Relaxed structures from a DFT study of these cases:
- Cl in place of one Si atom in the top plane of the Si-terminated NbSi2(10-12) surface
- Cl in place of one Si atom 0.4 Å below the Si-terminated NbSi2(10-12) surface
- Cl in place of one Si atom 4.1 Å below the Si-terminated NbSi2(10-12) surface

They can include metastable forms, forms that only their symmetry keeps from distorting, and reference structures, such as a clean host or a free molecule. Many lattices were held, and may come from another functional. Learned potentials proposed many of the starting structures, and made any amorphous part.

A slab (1 Cl, 24 Nb and 51 Si atoms), relaxed in rev-vdW-DF2 with the first 24 atoms held:
76
Lattice="9.6135 0 0 0 10.6258 0 0 0 23.9" pbc="T T F"
Si 1.15 6.619 5.537
Si 5.957 6.619 5.537
Si 3.553 10.208 5.5
Si 8.36 10.208 5.5
Si 2.403 2.51 5.987
Si 7.21 2.51 5.987
Si 3.657 5.579 6.362
Si 8.464 5.579 6.362
Nb 1.202 9.098 6.381
Nb 6.008 9.098 6.381
Nb 0 1.47 6.812
Nb 4.807 1.47 6.812
Nb 1.202 4.468 7.243
Nb 6.008 4.468 7.243
Si 3.657 7.987 7.262
Si 8.464 7.987 7.262
Si 2.403 0.43 7.637
Si 7.21 0.43 7.637
Si 3.553 3.358 8.124
Si 8.36 3.358 8.124
Si 1.15 6.947 8.087
Si 5.957 6.947 8.087
Si 0 9.874 8.573
Si 4.807 9.874 8.573
Si 1.252 2.305 8.929
Si 6.06 2.306 8.923
Nb 3.595 5.831 8.97
Nb 8.402 5.834 8.983
Nb 2.391 8.823 9.415
Nb 7.199 8.823 9.415
Nb 3.604 1.2 9.836
Nb 8.407 1.202 9.84
Si 1.239 4.721 9.828
Si 6.059 4.715 9.819
Si 4.803 7.798 10.233
Si 9.602 7.797 10.223
Si 1.137 0.094 10.717
Si 5.943 0.092 10.708
Si 3.549 3.684 10.68
Si 8.359 3.695 10.708
Si 2.386 6.616 11.144
Si 7.185 6.625 11.165
Nb 6.01 2.589 11.535
Nb 1.193 2.585 11.555
Si 3.658 9.694 11.554
Si 8.46 9.691 11.568
Nb 4.808 5.584 11.945
Nb 0.001 5.609 11.98
Si 3.677 1.501 12.448
Nb 1.18 8.566 12.41
Nb 5.994 8.569 12.449
Si 8.459 1.493 12.457
Si 2.404 4.549 12.793
Si 7.193 4.531 12.862
Si 1.17 0.402 13.308
Si 5.986 0.444 13.253
Si 3.536 7.449 13.269
Si 8.319 7.459 13.308
Si 4.805 3.376 13.746
Si 0.021 3.334 13.794
Nb 3.556 9.941 14.119
Si 6.014 6.416 14.203
Nb 8.39 9.942 14.153
Si 1.228 6.48 14.286
Nb 2.405 2.335 14.507
Nb 7.191 2.341 14.586
Nb 3.625 5.329 14.903
Nb 8.467 5.297 14.971
Si 1.239 8.99 15.045
Si 5.987 9.245 15.104
Si 4.933 1.173 15.33
Si 0.103 1.271 15.318
Si 4.109 7.752 15.624
Si 1.271 4.417 15.683
Si 8.832 7.733 15.679
Cl 7.306 3.806 16.618

A slab (1 Cl, 24 Nb and 51 Si atoms), relaxed in rev-vdW-DF2 with the first 24 atoms held:
76
Lattice="9.6135 0 0 0 10.6258 0 0 0 23.9" pbc="T T F"
Si 1.15 6.619 5.537
Si 5.957 6.619 5.537
Si 3.553 10.208 5.5
Si 8.36 10.208 5.5
Si 2.403 2.51 5.987
Si 7.21 2.51 5.987
Si 3.657 5.579 6.362
Si 8.464 5.579 6.362
Nb 1.202 9.098 6.381
Nb 6.008 9.098 6.381
Nb 0 1.47 6.812
Nb 4.807 1.47 6.812
Nb 1.202 4.468 7.243
Nb 6.008 4.468 7.243
Si 3.657 7.987 7.262
Si 8.464 7.987 7.262
Si 2.403 0.43 7.637
Si 7.21 0.43 7.637
Si 3.553 3.358 8.124
Si 8.36 3.358 8.124
Si 1.15 6.947 8.087
Si 5.957 6.947 8.087
Si 0 9.874 8.573
Si 4.807 9.874 8.573
Si 1.252 2.305 8.93
Si 6.061 2.306 8.923
Nb 3.594 5.831 8.971
Nb 8.402 5.834 8.983
Nb 2.391 8.823 9.415
Nb 7.199 8.823 9.415
Nb 3.604 1.2 9.835
Nb 8.407 1.202 9.84
Si 1.238 4.719 9.828
Si 6.058 4.714 9.821
Si 4.801 7.798 10.23
Si 9.603 7.796 10.223
Si 1.138 0.095 10.717
Si 5.942 0.093 10.709
Si 3.549 3.685 10.682
Si 8.358 3.694 10.709
Si 2.385 6.616 11.145
Si 7.187 6.621 11.165
Nb 6.01 2.588 11.536
Nb 1.193 2.585 11.554
Si 3.659 9.695 11.555
Si 8.461 9.692 11.567
Nb 4.808 5.586 11.949
Nb 0.001 5.608 11.979
Si 3.677 1.502 12.446
Nb 1.18 8.568 12.41
Nb 5.995 8.567 12.44
Si 8.456 1.493 12.457
Si 2.403 4.552 12.793
Si 7.19 4.533 12.865
Si 1.17 0.404 13.305
Si 5.985 0.437 13.263
Si 3.537 7.453 13.263
Si 8.324 7.46 13.304
Si 4.804 3.371 13.749
Si 0.018 3.333 13.794
Nb 3.555 9.941 14.124
Si 6.009 6.43 14.217
Nb 8.389 9.941 14.152
Si 1.225 6.483 14.286
Nb 2.403 2.335 14.506
Nb 7.188 2.341 14.587
Nb 3.621 5.328 14.906
Nb 8.465 5.3 14.972
Si 1.23 8.992 15.044
Si 5.987 9.182 15.075
Si 4.93 1.184 15.329
Si 0.104 1.266 15.318
Si 4.028 7.755 15.631
Si 1.267 4.415 15.681
Si 8.823 7.734 15.681
Cl 7.311 3.805 16.619

A slab (1 Cl, 24 Nb and 51 Si atoms), relaxed in rev-vdW-DF2 with the first 24 atoms held:
76
Lattice="9.6135 0 0 0 10.6258 0 0 0 23.9" pbc="T T F"
Si 1.15 6.619 5.537
Si 5.957 6.619 5.537
Si 3.553 10.208 5.5
Si 8.36 10.208 5.5
Si 2.403 2.51 5.987
Si 7.21 2.51 5.987
Si 3.657 5.579 6.362
Si 8.464 5.579 6.362
Nb 1.202 9.098 6.381
Nb 6.008 9.098 6.381
Nb 0 1.47 6.812
Nb 4.807 1.47 6.812
Nb 1.202 4.468 7.243
Nb 6.008 4.468 7.243
Si 3.657 7.987 7.262
Si 8.464 7.987 7.262
Si 2.403 0.43 7.637
Si 7.21 0.43 7.637
Si 3.553 3.358 8.124
Si 8.36 3.358 8.124
Si 1.15 6.947 8.087
Si 5.957 6.947 8.087
Si 0 9.874 8.573
Si 4.807 9.874 8.573
Si 1.251 2.298 8.931
Si 6.06 2.302 8.929
Nb 3.59 5.835 8.975
Nb 8.396 5.833 8.97
Nb 2.387 8.822 9.414
Nb 7.197 8.826 9.412
Nb 3.599 1.198 9.829
Si 1.24 4.706 9.827
Si 6.048 4.714 9.823
Nb 8.411 1.201 9.858
Si 4.795 7.8 10.215
Si 9.595 7.8 10.212
Si 5.943 0.093 10.724
Si 3.554 3.689 10.688
Si 8.356 3.694 10.69
Si 1.14 0.09 10.751
Si 2.375 6.616 11.145
Si 7.192 6.617 11.149
Nb 1.206 2.586 11.547
Nb 6.009 2.581 11.547
Si 3.646 9.689 11.554
Si 8.449 9.682 11.577
Nb 4.807 5.611 11.959
Nb 9.61 5.594 11.982
Si 3.647 1.472 12.425
Nb 1.177 8.565 12.392
Nb 5.989 8.574 12.405
Si 8.461 1.473 12.48
Si 2.388 4.564 12.785
Si 7.182 4.564 12.781
Si 3.532 7.465 13.25
Si 5.955 0.399 13.335
Si 8.341 7.466 13.276
Si 1.138 0.381 13.447
Si 0 3.362 13.742
Si 4.776 3.352 13.754
Nb 3.557 9.929 14.13
Nb 8.367 9.932 14.17
Si 1.176 6.47 14.303
Si 5.98 6.463 14.285
Nb 2.432 2.363 14.478
Nb 7.161 2.364 14.526
Nb 3.593 5.315 14.925
Nb 8.393 5.293 14.933
Si 1.215 8.948 15.013
Si 5.991 8.919 15.025
Si 4.785 1.375 15.294
Si 1.182 4.4 15.674
Si 5.941 4.384 15.688
Si 3.866 7.739 15.658
Si 8.698 7.734 15.683
Cl 8.387 0.933 16.141

A slab (1 Cl, 24 Nb and 51 Si atoms), relaxed in rev-vdW-DF2 with the first 24 atoms held:
76
Lattice="9.6135 0 0 0 10.6258 0 0 0 23.9" pbc="T T F"
Si 1.15 6.619 5.537
Si 5.957 6.619 5.537
Si 3.553 10.208 5.5
Si 8.36 10.208 5.5
Si 2.403 2.51 5.987
Si 7.21 2.51 5.987
Si 3.657 5.579 6.362
Si 8.464 5.579 6.362
Nb 1.202 9.098 6.381
Nb 6.008 9.098 6.381
Nb 0 1.47 6.812
Nb 4.807 1.47 6.812
Nb 1.202 4.468 7.243
Nb 6.008 4.468 7.243
Si 3.657 7.987 7.262
Si 8.464 7.987 7.262
Si 2.403 0.43 7.637
Si 7.21 0.43 7.637
Si 3.553 3.358 8.124
Si 8.36 3.358 8.124
Si 1.15 6.947 8.087
Si 5.957 6.947 8.087
Si 0 9.874 8.573
Si 4.807 9.874 8.573
Si 1.253 2.302 8.93
Si 6.063 2.306 8.917
Nb 3.59 5.832 8.975
Nb 8.399 5.832 8.978
Nb 2.392 8.823 9.417
Nb 7.198 8.823 9.416
Nb 3.605 1.201 9.844
Nb 8.41 1.203 9.836
Si 1.241 4.714 9.825
Si 6.048 4.714 9.821
Si 4.796 7.8 10.222
Si 9.605 7.797 10.22
Si 1.144 0.096 10.731
Si 5.939 0.089 10.708
Si 3.545 3.687 10.69
Si 8.355 3.694 10.698
Si 2.379 6.613 11.157
Si 7.185 6.611 11.158
Nb 1.197 2.59 11.546
Nb 6.01 2.577 11.526
Si 3.652 9.702 11.567
Si 8.467 9.69 11.561
Nb 4.8 5.589 11.961
Nb 9.612 5.605 11.969
Si 8.483 1.478 12.434
Nb 1.183 8.569 12.418
Nb 5.991 8.555 12.424
Si 3.65 1.52 12.47
Si 2.403 4.544 12.826
Si 7.176 4.533 12.834
Si 6 0.4 13.252
Si 3.549 7.458 13.259
Si 8.322 7.468 13.265
Si 1.184 0.419 13.357
Si 4.857 3.361 13.729
Si 0.001 3.347 13.769
Nb 3.564 9.921 14.142
Nb 8.399 9.951 14.14
Si 6.003 6.41 14.258
Si 1.213 6.462 14.269
Nb 7.218 2.282 14.498
Nb 2.437 2.376 14.614
Nb 8.427 5.351 14.901
Nb 3.6 5.237 14.985
Si 5.977 9.067 15.028
Si 1.227 8.947 15.057
Si 4.953 1.19 15.29
Si 0.052 1.381 15.331
Si 1.047 4.414 15.707
Si 3.84 7.711 15.653
Si 8.753 7.77 15.654
Cl 3.743 3.441 16.779

A slab (1 Cl, 24 Nb and 51 Si atoms), relaxed in rev-vdW-DF2 with the first 24 atoms held:
76
Lattice="9.6135 0 0 0 10.6258 0 0 0 23.9" pbc="T T F"
Si 1.15 6.619 5.537
Si 5.957 6.619 5.537
Si 3.553 10.208 5.5
Si 8.36 10.208 5.5
Si 2.403 2.51 5.987
Si 7.21 2.51 5.987
Si 3.657 5.579 6.362
Si 8.464 5.579 6.362
Nb 1.202 9.098 6.381
Nb 6.008 9.098 6.381
Nb 0 1.47 6.812
Nb 4.807 1.47 6.812
Nb 1.202 4.468 7.243
Nb 6.008 4.468 7.243
Si 3.657 7.987 7.262
Si 8.464 7.987 7.262
Si 2.403 0.43 7.637
Si 7.21 0.43 7.637
Si 3.553 3.358 8.124
Si 8.36 3.358 8.124
Si 1.15 6.947 8.087
Si 5.957 6.947 8.087
Si 0 9.874 8.573
Si 4.807 9.874 8.573
Si 1.245 2.306 8.929
Si 6.048 2.303 8.937
Nb 3.596 5.834 8.978
Nb 8.412 5.832 8.97
Nb 2.391 8.829 9.415
Nb 7.202 8.826 9.413
Nb 3.594 1.19 9.84
Nb 8.403 1.201 9.833
Si 1.249 4.714 9.828
Si 6.061 4.716 9.817
Si 4.798 7.809 10.226
Si 9.602 7.804 10.222
Si 1.133 0.093 10.726
Si 5.952 0.101 10.679
Si 3.585 3.658 10.715
Si 8.34 3.701 10.692
Si 7.2 6.609 11.147
Si 2.366 6.616 11.155
Nb 1.199 2.589 11.549
Nb 6.024 2.56 11.535
Si 3.641 9.718 11.585
Si 8.465 9.697 11.58
Nb 4.784 5.625 11.915
Nb 9.609 5.587 11.983
Si 8.493 1.468 12.439
Nb 1.186 8.572 12.411
Nb 6.014 8.586 12.414
Si 3.663 1.508 12.46
Si 2.466 4.519 12.789
Si 7.135 4.46 12.88
Si 5.914 0.497 13.197
Si 3.56 7.495 13.23
Si 1.232 0.423 13.338
Si 8.34 7.478 13.273
Si 9.612 3.377 13.778
Si 6.072 6.347 13.982
Nb 3.654 9.896 14.195
Nb 8.349 9.975 14.198
Si 1.222 6.501 14.264
Nb 7.252 2.295 14.528
Nb 2.433 2.43 14.509
Nb 3.615 5.326 14.937
Nb 8.444 5.392 14.948
Si 1.231 9.085 15.031
Si 6.021 8.673 15.087
Si 0.107 1.42 15.291
Cl 4.79 3.175 15.436
Si 5.88 0.369 15.571
Si 1.157 4.456 15.674
Si 3.612 7.716 15.66
Si 8.852 7.802 15.674
Si 5.919 6.492 16.29

A slab (1 Cl, 24 Nb and 51 Si atoms), relaxed in rev-vdW-DF2 with the first 24 atoms held:
76
Lattice="9.6135 0 0 0 10.6258 0 0 0 23.9" pbc="T T F"
Si 1.15 6.619 5.537
Si 5.957 6.619 5.537
Si 3.553 10.208 5.5
Si 8.36 10.208 5.5
Si 2.403 2.51 5.987
Si 7.21 2.51 5.987
Si 3.657 5.579 6.362
Si 8.464 5.579 6.362
Nb 1.202 9.098 6.381
Nb 6.008 9.098 6.381
Nb 0 1.47 6.812
Nb 4.807 1.47 6.812
Nb 1.202 4.468 7.243
Nb 6.008 4.468 7.243
Si 3.657 7.987 7.262
Si 8.464 7.987 7.262
Si 2.403 0.43 7.637
Si 7.21 0.43 7.637
Si 3.553 3.358 8.124
Si 8.36 3.358 8.124
Si 1.15 6.947 8.087
Si 5.957 6.947 8.087
Si 0 9.874 8.573
Si 4.807 9.874 8.573
Si 1.253 2.32 8.922
Si 6.072 2.305 8.935
Nb 3.59 5.833 8.978
Nb 8.375 5.821 8.97
Nb 2.384 8.82 9.426
Nb 7.207 8.827 9.45
Nb 3.608 1.213 9.832
Si 1.243 4.723 9.825
Si 6.026 4.714 9.833
Nb 8.398 1.185 9.859
Si 0.087 7.664 10.135
Si 4.782 7.806 10.215
Si 5.875 0.112 10.715
Si 1.281 0.188 10.666
Si 3.542 3.699 10.702
Si 8.346 3.712 10.681
Si 2.384 6.618 11.173
Si 7.163 6.605 11.157
Cl 8.508 9.712 11.537
Nb 1.168 2.615 11.557
Nb 6.002 2.596 11.573
Si 3.635 9.698 11.568
Nb 4.793 5.626 11.98
Nb 9.601 5.633 11.97
Nb 1.126 8.599 12.388
Nb 5.931 8.562 12.419
Si 3.66 1.5 12.452
Si 8.458 1.723 12.498
Si 2.369 4.573 12.815
Si 7.177 4.578 12.828
Si 1.18 0.417 13.335
Si 8.274 7.403 13.334
Si 3.492 7.478 13.281
Si 5.945 0.42 13.375
Si 4.784 3.359 13.818
Si 9.609 3.404 13.857
Nb 8.377 9.933 14.019
Nb 3.561 9.937 14.142
Si 1.151 6.497 14.3
Si 5.95 6.485 14.319
Nb 2.37 2.36 14.52
Nb 7.177 2.366 14.572
Nb 3.573 5.332 14.955
Nb 8.379 5.341 14.978
Si 1.172 8.99 15.025
Si 6.017 8.967 15.041
Si 0.01 1.313 15.292
Si 4.805 1.356 15.341
Si 1.162 4.444 15.739
Si 5.942 4.422 15.727
Si 3.89 7.764 15.683
Si 8.72 7.799 15.701
